Relaxed surfaces of RhFe5B2O12 (P21/m)

Miller indices refer to the conventional cell with roughly a = 10.1 Å, b = 8.6 Å, c = 4.5 Å, beta = 90.1°. A slab's termination, or an adsorbate's site, needn't be the most stable one. Unless it was free, the lattice is the bulk crystal's, which may come from another functional.

A (100) slab with O2H added as an adsorbate (B16Fe40HO98Rh8, net moment 1 μB), relaxed in r2SCAN+U with the first 48 atoms held:
163
Lattice="-8.946 0 0 -4.473 -8.5681 0 0 0 33.8421" pbc="T T F"
O -7.705 -3.626 5.958
O -3.237 -3.625 5.957
O -7.713 -0.657 5.96
O -3.245 -0.657 5.959
O -12.191 -6.426 6.467
O -7.718 -6.426 6.467
Fe -6.924 -2.14 6.635
Fe -2.455 -2.14 6.632
Fe -8.757 -8.087 6.878
Fe -4.282 -8.089 6.877
Fe -8.752 -4.76 6.874
Fe -4.281 -4.762 6.874
O -10.076 -6.428 7.732
O -5.603 -6.427 7.733
O -9.888 -3.333 7.739
O -5.416 -3.332 7.741
O -5.419 -0.954 7.738
O -0.946 -0.954 7.736
B -11.519 -6.426 7.757
B -7.046 -6.426 7.757
B -9.264 -2.143 8.427
O -7.829 -2.142 8.425
B -4.791 -2.144 8.429
O -3.356 -2.142 8.425
O -12.139 -7.626 8.493
O -7.665 -7.626 8.492
O -7.667 -5.227 8.492
O -3.194 -5.226 8.492
Fe -6.672 -3.725 9.36
Fe -2.198 -3.725 9.359
Fe -6.67 -0.56 9.359
Fe -2.198 -0.56 9.358
Rh -9.032 -6.427 9.581
Rh -4.559 -6.427 9.582
O -9.866 -2.143 9.802
O -5.393 -2.143 9.803
O -10.154 -7.825 10.349
O -5.681 -7.826 10.348
O -10.155 -5.029 10.347
O -5.682 -5.028 10.347
O -7.72 -3.546 10.922
O -3.247 -3.546 10.921
O -7.72 -0.737 10.92
O -3.247 -0.737 10.92
O -8.043 -6.426 11.437
O -3.57 -6.426 11.437
Rh -8.863 -2.141 11.644
Rh -4.39 -2.142 11.644
Fe -11.192 -7.99 11.917
Fe -6.719 -7.99 11.917
Fe -11.191 -4.862 11.916
Fe -6.718 -4.862 11.916
B -8.663 -6.425 12.806
B -4.19 -6.425 12.805
O -10.215 -3.331 12.808
O -5.742 -3.331 12.808
O -5.743 -0.953 12.808
O -1.271 -0.952 12.808
O -10.09 -6.427 12.863
O -5.617 -6.426 12.863
O -12.476 -7.605 13.498
O -8.003 -7.605 13.499
O -8.005 -5.246 13.497
O -3.532 -5.246 13.497
O -7.84 -2.141 13.45
B -6.388 -2.141 13.478
O -3.367 -2.141 13.45
B -1.915 -2.141 13.478
Fe -8.975 -3.76 14.373
Fe -4.501 -3.76 14.372
Fe -8.976 -0.523 14.373
Fe -4.501 -0.523 14.373
Fe -11.176 -6.427 14.774
Fe -6.703 -6.425 14.775
O -5.823 -2.141 14.851
O -1.35 -2.141 14.851
O -10.109 -7.859 15.329
O -5.637 -7.859 15.33
O -10.111 -4.992 15.329
O -5.635 -4.992 15.329
O -8.009 -3.572 16.012
O -3.535 -3.573 16.011
O -8.007 -0.709 16.01
O -3.538 -0.712 16.012
O -12.299 -6.43 16.486
O -7.823 -6.423 16.487
Fe -6.941 -2.14 16.565
Fe -2.467 -2.142 16.57
Fe -9.142 -8.044 16.968
Fe -4.669 -8.044 16.967
Fe -9.145 -4.809 16.967
Fe -4.667 -4.807 16.967
O -10.103 -3.32 17.847
O -5.641 -3.322 17.848
O -1.161 -0.964 17.838
B -11.727 -6.425 17.855
O -10.279 -6.431 17.877
B -7.255 -6.428 17.858
O -5.804 -6.424 17.882
O -5.641 -0.958 17.857
O -12.37 -7.614 18.534
O -7.896 -7.617 18.524
O -7.903 -5.238 18.533
O -3.42 -5.233 18.522
B -9.446 -2.14 18.538
O -8.016 -2.138 18.489
B -4.978 -2.143 18.542
O -3.554 -2.143 18.484
Fe -6.919 -3.712 19.418
Fe -2.434 -3.717 19.433
Fe -6.909 -0.563 19.436
Fe -2.441 -0.569 19.421
Rh -9.257 -6.431 19.691
Rh -4.772 -6.417 19.688
O -10.057 -2.134 19.904
O -5.599 -2.149 19.915
O -10.405 -7.836 20.434
O -5.912 -7.822 20.41
O -10.392 -5.03 20.425
O -5.921 -5.011 20.405
O -7.989 -3.558 20.993
O -3.45 -3.554 21.003
O -7.984 -0.729 21.007
O -3.461 -0.737 20.99
O -8.256 -6.409 21.494
O -3.771 -6.411 21.517
Rh -4.565 -2.151 21.747
Rh -9.02 -2.141 21.747
Fe -6.916 -8.027 22.006
Fe -11.414 -4.859 22.029
Fe -6.94 -4.886 21.993
Fe -11.413 -7.976 22.055
O -5.914 -3.373 22.796
O -10.374 -3.333 22.832
O -5.942 -0.97 22.806
O -1.396 -0.949 22.828
O -10.31 -6.437 22.923
B -8.883 -6.441 22.865
O -5.823 -6.419 22.903
B -4.378 -6.444 22.902
O -12.746 -7.65 23.529
O -8.247 -7.637 23.495
O -7.981 -2.213 23.55
B -6.552 -2.179 23.537
O -8.232 -5.262 23.568
O -3.756 -5.247 23.599
O -3.482 -2.113 23.574
B -2.024 -2.106 23.574
Fe -4.727 -0.57 24.381
Fe -4.896 -3.873 24.474
Fe -9.309 -3.795 24.489
Fe -6.814 -6.41 24.692
Fe -0.399 -0.366 24.713
O -5.873 -2.178 24.822
Fe -11.24 -6.442 24.913
O -1.383 -2.126 24.867
O -6.275 -7.985 25.327
O -10.248 -8.032 25.368
O -10.329 -4.94 25.395
O -6.008 -4.94 25.366
H -11.333 -8.563 25.84
O -12.441 -8.54 26.126
O -12.542 -7.106 26.197

A (100) slab with O2H added as an adsorbate (B16Fe40HO98Rh8, net moment 1 μB), relaxed in r2SCAN+U with the first 48 atoms held:
163
Lattice="-8.946 0 0 -4.473 -8.5681 0 0 0 33.8421" pbc="T T F"
O -7.705 -3.626 5.958
O -3.237 -3.625 5.957
O -7.713 -0.657 5.96
O -3.245 -0.657 5.959
O -12.191 -6.426 6.467
O -7.718 -6.426 6.467
Fe -6.924 -2.14 6.635
Fe -2.455 -2.14 6.632
Fe -8.757 -8.087 6.878
Fe -4.282 -8.089 6.877
Fe -8.752 -4.76 6.874
Fe -4.281 -4.762 6.874
O -10.076 -6.428 7.732
O -5.603 -6.427 7.733
O -9.888 -3.333 7.739
O -5.416 -3.332 7.741
O -5.419 -0.954 7.738
O -0.946 -0.954 7.736
B -11.519 -6.426 7.757
B -7.046 -6.426 7.757
B -9.264 -2.143 8.427
O -7.829 -2.142 8.425
B -4.791 -2.144 8.429
O -3.356 -2.142 8.425
O -12.139 -7.626 8.493
O -7.665 -7.626 8.492
O -7.667 -5.227 8.492
O -3.194 -5.226 8.492
Fe -6.672 -3.725 9.36
Fe -2.198 -3.725 9.359
Fe -6.67 -0.56 9.359
Fe -2.198 -0.56 9.358
Rh -9.032 -6.427 9.581
Rh -4.559 -6.427 9.582
O -9.866 -2.143 9.802
O -5.393 -2.143 9.803
O -10.154 -7.825 10.349
O -5.681 -7.826 10.348
O -10.155 -5.029 10.347
O -5.682 -5.028 10.347
O -7.72 -3.546 10.922
O -3.247 -3.546 10.921
O -7.72 -0.737 10.92
O -3.247 -0.737 10.92
O -8.043 -6.426 11.437
O -3.57 -6.426 11.437
Rh -8.863 -2.141 11.644
Rh -4.39 -2.142 11.644
Fe -11.192 -7.989 11.917
Fe -6.719 -7.989 11.917
Fe -11.191 -4.862 11.916
Fe -6.718 -4.862 11.916
B -8.663 -6.426 12.806
B -4.19 -6.425 12.806
O -10.215 -3.331 12.807
O -5.742 -3.331 12.808
O -5.744 -0.953 12.808
O -1.271 -0.952 12.807
O -10.09 -6.427 12.863
O -5.617 -6.426 12.863
O -7.84 -2.141 13.45
O -3.367 -2.141 13.45
O -12.476 -7.605 13.499
O -8.003 -7.605 13.499
O -8.005 -5.246 13.498
O -3.532 -5.246 13.497
B -6.388 -2.141 13.477
B -1.915 -2.141 13.477
Fe -8.974 -3.761 14.371
Fe -4.502 -3.761 14.372
Fe -8.975 -0.522 14.372
Fe -4.502 -0.522 14.372
Fe -11.177 -6.426 14.775
Fe -6.704 -6.426 14.776
O -5.823 -2.141 14.85
O -1.35 -2.141 14.849
O -10.109 -7.859 15.33
O -5.636 -7.859 15.33
O -10.109 -4.993 15.329
O -5.636 -4.993 15.33
O -8.009 -3.574 16.01
O -3.535 -3.574 16.009
O -8.007 -0.709 16.009
O -3.537 -0.711 16.011
O -12.298 -6.426 16.488
O -7.82 -6.428 16.49
Fe -6.94 -2.141 16.565
Fe -2.466 -2.142 16.564
Fe -9.143 -8.045 16.969
Fe -4.668 -8.045 16.967
Fe -9.143 -4.809 16.967
Fe -4.668 -4.806 16.968
O -10.109 -3.323 17.846
O -5.637 -3.319 17.842
O -5.638 -0.962 17.849
O -1.167 -0.964 17.838
B -11.73 -6.427 17.858
O -10.28 -6.428 17.882
B -7.257 -6.428 17.864
O -5.803 -6.426 17.891
O -12.373 -7.615 18.531
O -7.901 -7.616 18.533
O -7.904 -5.239 18.531
O -3.425 -5.235 18.531
B -9.451 -2.142 18.537
O -8.024 -2.139 18.477
B -4.976 -2.143 18.535
O -3.55 -2.143 18.479
Fe -6.929 -3.705 19.417
Fe -2.441 -3.708 19.428
Fe -6.923 -0.573 19.43
Fe -2.447 -0.58 19.419
Rh -9.263 -6.427 19.693
Rh -4.777 -6.422 19.694
O -5.593 -2.147 19.907
O -1.123 -2.138 19.904
O -10.409 -7.826 20.433
O -5.916 -7.83 20.414
O -10.401 -5.027 20.43
O -5.922 -5.02 20.411
O -7.957 -3.539 20.987
O -3.474 -3.549 21.001
O -7.959 -0.743 20.997
O -3.473 -0.746 20.994
O -8.272 -6.41 21.51
O -3.791 -6.414 21.552
Rh -4.6 -2.152 21.743
Rh -9.068 -2.143 21.774
Fe -11.472 -8.001 22.002
Fe -6.931 -8.018 21.986
Fe -11.436 -4.857 22.005
Fe -6.98 -4.85 21.965
O -5.953 -3.361 22.846
O -5.981 -0.957 22.832
O -10.33 -6.452 22.933
B -8.901 -6.444 22.866
O -5.836 -6.413 22.919
B -4.399 -6.432 22.926
O -10.43 -3.343 22.864
O -1.453 -0.935 22.882
O -8.27 -7.641 23.501
O -12.742 -7.618 23.612
O -8.257 -5.266 23.59
O -3.766 -5.24 23.632
O -8.02 -2.199 23.603
B -6.596 -2.161 23.576
O -3.521 -2.136 23.598
B -2.058 -2.121 23.591
Fe -4.685 -0.613 24.293
Fe -9.353 -3.806 24.48
Fe -4.915 -3.844 24.48
Fe -6.833 -6.372 24.678
Fe -0.476 -0.385 24.673
Fe -11.285 -6.435 24.803
O -5.884 -2.128 24.859
O -1.429 -2.146 24.899
O -6.297 -7.955 25.322
O -10.114 -7.966 25.45
O -10.384 -4.979 25.386
O -5.986 -4.942 25.396
H -10.65 -8.502 26.05
O -12.749 -8.463 26.242
O -12.49 -7.184 26.373

A (100) slab with O2H added as an adsorbate (B16Fe40HO98Rh8, net moment 1 μB), relaxed in r2SCAN+U with the first 48 atoms held:
163
Lattice="-8.946 0 0 -4.473 -8.5681 0 0 0 33.8421" pbc="T T F"
O -7.705 -3.626 5.958
O -3.237 -3.625 5.957
O -7.713 -0.657 5.96
O -3.245 -0.657 5.959
O -12.191 -6.426 6.467
O -7.718 -6.426 6.467
Fe -6.924 -2.14 6.635
Fe -2.455 -2.14 6.632
Fe -8.757 -8.087 6.878
Fe -4.282 -8.089 6.877
Fe -8.752 -4.76 6.874
Fe -4.281 -4.762 6.874
O -10.076 -6.428 7.732
O -5.603 -6.427 7.733
O -9.888 -3.333 7.739
O -5.416 -3.332 7.741
O -5.419 -0.954 7.738
O -0.946 -0.954 7.736
B -11.519 -6.426 7.757
B -7.046 -6.426 7.757
B -9.264 -2.143 8.427
O -7.829 -2.142 8.425
B -4.791 -2.144 8.429
O -3.356 -2.142 8.425
O -12.139 -7.626 8.493
O -7.665 -7.626 8.492
O -7.667 -5.227 8.492
O -3.194 -5.226 8.492
Fe -6.672 -3.725 9.36
Fe -2.198 -3.725 9.359
Fe -6.67 -0.56 9.359
Fe -2.198 -0.56 9.358
Rh -9.032 -6.427 9.581
Rh -4.559 -6.427 9.582
O -9.866 -2.143 9.802
O -5.393 -2.143 9.803
O -10.154 -7.825 10.349
O -5.681 -7.826 10.348
O -10.155 -5.029 10.347
O -5.682 -5.028 10.347
O -7.72 -3.546 10.922
O -3.247 -3.546 10.921
O -7.72 -0.737 10.92
O -3.247 -0.737 10.92
O -8.043 -6.426 11.437
O -3.57 -6.426 11.437
Rh -8.863 -2.141 11.644
Rh -4.39 -2.142 11.644
Fe -11.192 -7.99 11.917
Fe -6.719 -7.99 11.917
Fe -11.191 -4.862 11.916
Fe -6.718 -4.861 11.916
B -8.663 -6.425 12.806
B -4.19 -6.425 12.805
O -10.215 -3.331 12.808
O -5.742 -3.331 12.808
O -5.743 -0.952 12.808
O -1.271 -0.952 12.808
O -10.09 -6.427 12.863
O -5.617 -6.426 12.863
O -3.366 -2.141 13.45
O -12.476 -7.605 13.498
O -8.002 -7.605 13.498
O -8.005 -5.246 13.497
O -3.532 -5.246 13.497
O -7.84 -2.141 13.45
B -6.387 -2.141 13.478
B -1.914 -2.141 13.478
Fe -8.974 -3.76 14.372
Fe -4.501 -3.76 14.371
Fe -8.976 -0.522 14.372
Fe -4.501 -0.522 14.372
Fe -11.176 -6.427 14.774
Fe -6.703 -6.425 14.775
O -5.823 -2.141 14.851
O -1.35 -2.141 14.85
O -10.108 -7.86 15.329
O -5.638 -7.859 15.329
O -10.11 -4.992 15.328
O -5.635 -4.991 15.329
O -8.009 -3.572 16.012
O -3.535 -3.573 16.01
O -8.007 -0.709 16.01
O -3.538 -0.713 16.012
O -12.299 -6.431 16.484
O -7.823 -6.422 16.486
Fe -6.941 -2.14 16.564
Fe -2.467 -2.142 16.57
Fe -9.142 -8.043 16.968
Fe -4.669 -8.043 16.967
Fe -9.145 -4.809 16.966
Fe -4.666 -4.807 16.966
O -10.102 -3.321 17.846
O -5.641 -3.322 17.848
O -1.16 -0.965 17.837
B -11.727 -6.425 17.854
O -10.279 -6.431 17.875
B -7.254 -6.427 17.857
O -5.803 -6.422 17.881
O -5.642 -0.957 17.858
O -12.37 -7.614 18.534
O -7.895 -7.616 18.522
O -7.903 -5.237 18.533
O -3.418 -5.232 18.52
B -9.445 -2.141 18.536
O -8.015 -2.138 18.489
B -4.979 -2.143 18.542
O -3.555 -2.143 18.483
Fe -6.917 -3.713 19.417
Fe -2.434 -3.718 19.435
Fe -6.908 -0.562 19.437
Fe -2.441 -0.569 19.418
Rh -9.258 -6.431 19.689
Rh -4.769 -6.417 19.688
O -10.055 -2.136 19.902
O -5.602 -2.149 19.915
O -10.405 -7.838 20.433
O -5.909 -7.824 20.403
O -10.394 -5.031 20.425
O -5.919 -5.009 20.404
O -7.991 -3.558 20.994
O -3.451 -3.553 21.001
O -7.987 -0.726 21.01
O -3.459 -0.74 20.986
O -8.252 -6.4 21.484
O -3.767 -6.422 21.517
Rh -9.013 -2.141 21.742
Rh -4.565 -2.149 21.748
Fe -6.916 -8.027 21.998
Fe -11.419 -4.86 22.032
Fe -6.93 -4.887 21.998
Fe -11.402 -7.969 22.063
O -5.917 -3.364 22.795
O -10.369 -3.332 22.823
O -5.938 -0.963 22.809
O -1.39 -0.951 22.82
O -10.305 -6.438 22.919
B -8.878 -6.44 22.856
O -5.82 -6.422 22.901
B -4.373 -6.437 22.907
O -12.735 -7.643 23.545
O -8.234 -7.634 23.477
O -7.98 -2.199 23.547
B -6.548 -2.168 23.539
O -8.231 -5.259 23.563
O -3.766 -5.234 23.582
O -3.48 -2.113 23.566
B -2.026 -2.112 23.567
Fe -4.721 -0.557 24.396
Fe -4.897 -3.871 24.472
Fe -9.319 -3.81 24.489
Fe -6.815 -6.411 24.688
Fe -0.409 -0.376 24.686
O -5.875 -2.173 24.825
O -1.387 -2.133 24.861
Fe -11.205 -6.496 24.952
O -6.268 -7.989 25.318
O -10.167 -7.999 25.388
O -10.344 -4.946 25.392
O -6.015 -4.939 25.36
H -7.027 -0.112 25.995
O -12.491 -8.547 26.181
O -12.522 -7.096 26.233

A (100) slab with O2H added as an adsorbate (B16Fe40HO98Rh8, net moment 1 μB), relaxed in r2SCAN+U with the first 48 atoms held:
163
Lattice="-8.946 0 0 -4.473 -8.5681 0 0 0 33.8421" pbc="T T F"
O -7.705 -3.626 5.958
O -3.237 -3.625 5.957
O -7.713 -0.657 5.96
O -3.245 -0.657 5.959
O -12.191 -6.426 6.467
O -7.718 -6.426 6.467
Fe -6.924 -2.14 6.635
Fe -2.455 -2.14 6.632
Fe -8.757 -8.087 6.878
Fe -4.282 -8.089 6.877
Fe -8.752 -4.76 6.874
Fe -4.281 -4.762 6.874
O -10.076 -6.428 7.732
O -5.603 -6.427 7.733
O -9.888 -3.333 7.739
O -5.416 -3.332 7.741
O -5.419 -0.954 7.738
O -0.946 -0.954 7.736
B -11.519 -6.426 7.757
B -7.046 -6.426 7.757
B -9.264 -2.143 8.427
O -7.829 -2.142 8.425
B -4.791 -2.144 8.429
O -3.356 -2.142 8.425
O -12.139 -7.626 8.493
O -7.665 -7.626 8.492
O -7.667 -5.227 8.492
O -3.194 -5.226 8.492
Fe -6.672 -3.725 9.36
Fe -2.198 -3.725 9.359
Fe -6.67 -0.56 9.359
Fe -2.198 -0.56 9.358
Rh -9.032 -6.427 9.581
Rh -4.559 -6.427 9.582
O -9.866 -2.143 9.802
O -5.393 -2.143 9.803
O -10.154 -7.825 10.349
O -5.681 -7.826 10.348
O -10.155 -5.029 10.347
O -5.682 -5.028 10.347
O -7.72 -3.546 10.922
O -3.247 -3.546 10.921
O -7.72 -0.737 10.92
O -3.247 -0.737 10.92
O -8.043 -6.426 11.437
O -3.57 -6.426 11.437
Rh -8.863 -2.141 11.644
Rh -4.39 -2.142 11.644
Fe -11.192 -7.989 11.917
Fe -6.719 -7.989 11.917
Fe -11.191 -4.861 11.916
Fe -6.718 -4.861 11.916
B -8.663 -6.425 12.806
B -4.19 -6.426 12.806
O -10.215 -3.331 12.808
O -5.742 -3.331 12.808
O -5.744 -0.952 12.807
O -1.271 -0.952 12.808
O -10.09 -6.426 12.863
O -5.617 -6.427 12.864
O -7.84 -2.141 13.45
O -3.367 -2.141 13.45
O -12.476 -7.605 13.499
O -8.003 -7.605 13.499
O -8.005 -5.246 13.498
O -3.532 -5.246 13.497
B -6.388 -2.141 13.477
B -1.915 -2.141 13.478
Fe -8.975 -3.761 14.373
Fe -4.501 -3.761 14.372
Fe -8.976 -0.522 14.373
Fe -4.502 -0.522 14.372
Fe -11.177 -6.425 14.776
Fe -6.703 -6.426 14.777
O -5.823 -2.14 14.85
O -1.35 -2.14 14.85
O -10.109 -7.857 15.33
O -5.636 -7.858 15.332
O -10.109 -4.992 15.331
O -5.636 -4.992 15.33
O -8.01 -3.572 16.011
O -3.534 -3.574 16.009
O -8.008 -0.71 16.009
O -3.536 -0.71 16.01
O -12.298 -6.427 16.488
O -7.821 -6.425 16.491
Fe -6.939 -2.14 16.565
Fe -2.468 -2.141 16.566
Fe -9.142 -8.043 16.967
Fe -4.668 -8.045 16.968
Fe -9.143 -4.806 16.97
Fe -4.669 -4.805 16.968
O -5.638 -3.319 17.841
O -5.638 -0.959 17.846
O -1.167 -0.964 17.842
B -11.73 -6.426 17.859
O -10.281 -6.423 17.883
B -7.257 -6.425 17.865
O -5.804 -6.426 17.891
O -10.11 -3.321 17.851
O -12.37 -7.617 18.532
O -7.903 -7.613 18.533
O -7.904 -5.236 18.534
O -3.429 -5.237 18.532
B -9.45 -2.14 18.536
O -8.024 -2.137 18.479
B -4.978 -2.141 18.539
O -3.551 -2.142 18.478
Fe -6.922 -3.704 19.419
Fe -2.45 -3.711 19.431
Fe -6.914 -0.574 19.429
Fe -2.455 -0.577 19.419
Rh -9.264 -6.425 19.694
Rh -4.779 -6.429 19.695
O -5.597 -2.144 19.905
O -1.121 -2.135 19.908
O -10.404 -7.823 20.434
O -5.924 -7.829 20.416
O -10.41 -5.027 20.432
O -5.919 -5.022 20.411
O -7.951 -3.537 20.991
O -3.485 -3.537 20.998
O -7.95 -0.734 21
O -3.486 -0.741 20.988
O -8.277 -6.44 21.514
O -3.793 -6.433 21.552
Rh -9.074 -2.132 21.744
Rh -4.597 -2.139 21.772
Fe -11.443 -7.995 22.007
Fe -6.984 -7.998 21.97
Fe -11.471 -4.848 22
Fe -6.936 -4.833 21.982
O -10.454 -3.328 22.836
O -1.485 -0.923 22.846
O -10.332 -6.397 22.947
B -8.901 -6.403 22.873
O -5.837 -6.432 22.926
B -4.398 -6.415 22.927
O -5.932 -3.347 22.87
O -5.961 -0.942 22.861
O -8.27 -5.202 23.502
O -12.714 -7.612 23.628
O -8.257 -7.58 23.598
O -3.794 -5.228 23.608
B -6.534 -2.167 23.588
O -7.997 -2.15 23.599
O -3.549 -2.087 23.606
B -2.124 -2.12 23.577
Fe -9.165 -3.667 24.303
Fe -4.881 -0.482 24.472
Fe -0.446 -0.432 24.481
Fe -6.829 -6.469 24.686
Fe -4.946 -3.904 24.661
Fe -11.279 -6.421 24.812
O -1.415 -2.152 24.861
O -5.901 -2.143 24.894
O -10.397 -7.889 25.379
O -6.002 -7.916 25.397
O -6.293 -4.894 25.351
O -10.087 -4.907 25.458
H -10.536 -4.455 26.182
O -3.467 -5.764 26.331
O -3.785 -4.494 26.319

A (100) slab with OH added as an adsorbate (B16Fe40HO97Rh8, net moment 3 μB), relaxed in r2SCAN+U with the first 48 atoms held:
162
Lattice="-8.946 0 0 -4.473 -8.5681 0 0 0 33.8421" pbc="T T F"
O -7.705 -3.626 5.958
O -3.237 -3.625 5.957
O -7.713 -0.657 5.96
O -3.245 -0.657 5.959
O -12.191 -6.426 6.467
O -7.718 -6.426 6.467
Fe -6.924 -2.14 6.635
Fe -2.455 -2.14 6.632
Fe -8.757 -8.087 6.878
Fe -4.282 -8.089 6.877
Fe -8.752 -4.76 6.874
Fe -4.281 -4.762 6.874
O -10.076 -6.428 7.732
O -5.603 -6.427 7.733
O -9.888 -3.333 7.739
O -5.416 -3.332 7.741
O -5.419 -0.954 7.738
O -0.946 -0.954 7.736
B -11.519 -6.426 7.757
B -7.046 -6.426 7.757
B -9.264 -2.143 8.427
O -7.829 -2.142 8.425
B -4.791 -2.144 8.429
O -3.356 -2.142 8.425
O -12.139 -7.626 8.493
O -7.665 -7.626 8.492
O -7.667 -5.227 8.492
O -3.194 -5.226 8.492
Fe -6.672 -3.725 9.36
Fe -2.198 -3.725 9.359
Fe -6.67 -0.56 9.359
Fe -2.198 -0.56 9.358
Rh -9.032 -6.427 9.581
Rh -4.559 -6.427 9.582
O -9.866 -2.143 9.802
O -5.393 -2.143 9.803
O -10.154 -7.825 10.349
O -5.681 -7.826 10.348
O -10.155 -5.029 10.347
O -5.682 -5.028 10.347
O -7.72 -3.546 10.922
O -3.247 -3.546 10.921
O -7.72 -0.737 10.92
O -3.247 -0.737 10.92
O -8.043 -6.426 11.437
O -3.57 -6.426 11.437
Rh -8.863 -2.141 11.644
Rh -4.39 -2.142 11.644
Fe -11.192 -7.99 11.917
Fe -6.718 -7.99 11.917
Fe -11.192 -4.862 11.916
Fe -6.718 -4.862 11.916
B -8.663 -6.425 12.806
B -4.19 -6.425 12.806
O -10.215 -3.332 12.807
O -5.742 -3.332 12.808
O -5.744 -0.953 12.808
O -1.271 -0.953 12.808
O -10.09 -6.427 12.864
O -5.617 -6.426 12.863
O -7.84 -2.142 13.45
O -12.476 -7.605 13.499
O -8.003 -7.605 13.499
O -8.005 -5.246 13.498
O -3.532 -5.246 13.498
B -6.388 -2.142 13.477
O -3.367 -2.142 13.45
B -1.915 -2.142 13.477
Fe -8.976 -3.762 14.371
Fe -4.503 -3.762 14.373
Fe -8.974 -0.523 14.372
Fe -4.502 -0.523 14.372
Fe -11.177 -6.428 14.777
Fe -6.704 -6.427 14.776
O -5.823 -2.143 14.85
O -1.35 -2.143 14.85
O -10.109 -7.86 15.332
O -5.636 -7.86 15.329
O -10.109 -4.996 15.331
O -5.636 -4.996 15.332
O -8.007 -3.579 16.008
O -3.537 -3.576 16.011
O -8.008 -0.713 16.01
O -3.535 -0.713 16.011
O -12.292 -6.428 16.493
O -7.824 -6.43 16.491
Fe -6.94 -2.146 16.564
Fe -2.466 -2.145 16.563
Fe -9.141 -8.051 16.97
Fe -4.671 -8.049 16.968
Fe -9.14 -4.811 16.967
Fe -4.668 -4.812 16.969
O -10.113 -3.326 17.838
O -5.637 -3.328 17.848
O -5.638 -0.971 17.843
O -1.168 -0.966 17.841
B -11.73 -6.431 17.867
O -10.276 -6.433 17.896
B -7.257 -6.432 17.862
O -5.807 -6.431 17.888
O -12.376 -7.62 18.532
O -7.899 -7.621 18.533
O -7.9 -5.241 18.533
O -3.431 -5.243 18.538
B -9.454 -2.147 18.532
O -8.026 -2.149 18.473
B -4.978 -2.149 18.539
O -3.552 -2.147 18.482
Fe -6.923 -3.712 19.427
Fe -2.452 -3.708 19.422
Fe -6.924 -0.583 19.414
Fe -2.449 -0.581 19.432
Rh -9.249 -6.428 19.699
Rh -4.789 -6.435 19.697
O -5.597 -2.147 19.909
O -1.128 -2.147 19.897
O -10.393 -7.836 20.415
O -5.938 -7.83 20.437
O -10.391 -5.023 20.412
O -5.922 -5.024 20.426
O -7.956 -3.546 20.996
O -3.463 -3.533 21.01
O -7.973 -0.746 20.971
O -3.489 -0.75 21.002
O -3.789 -6.443 21.52
O -8.25 -6.408 21.559
Rh -4.608 -2.151 21.767
Rh -9.078 -2.15 21.752
Fe -11.459 -8.019 21.963
Fe -6.987 -8.014 22.009
Fe -6.974 -4.852 21.992
Fe -11.419 -4.847 21.982
O -6.004 -0.957 22.843
O -10.298 -6.434 22.898
B -8.861 -6.433 22.936
O -5.832 -6.417 22.923
B -4.398 -6.42 22.886
O -10.385 -3.362 22.874
O -5.976 -3.36 22.866
O -1.507 -0.964 22.865
O -3.75 -5.238 23.542
O -12.719 -7.614 23.598
O -8.262 -7.647 23.585
O -8.063 -2.174 23.582
B -6.609 -2.167 23.587
O -3.536 -2.191 23.619
B -2.096 -2.186 23.575
O -8.245 -5.265 23.68
Fe -9.33 -3.767 24.517
Fe -4.82 -3.767 24.46
Fe -0.432 -0.462 24.471
Fe -4.941 -0.445 24.464
Fe -11.245 -6.402 24.64
Fe -6.694 -6.334 24.761
O -1.392 -2.198 24.877
O -5.917 -2.128 24.866
O -10.51 -4.804 25.196
O -5.999 -7.926 25.354
O -10.444 -7.845 25.374
O -5.677 -5.005 25.421
O -8.262 -3.762 25.943
H -8.745 -3.396 26.695
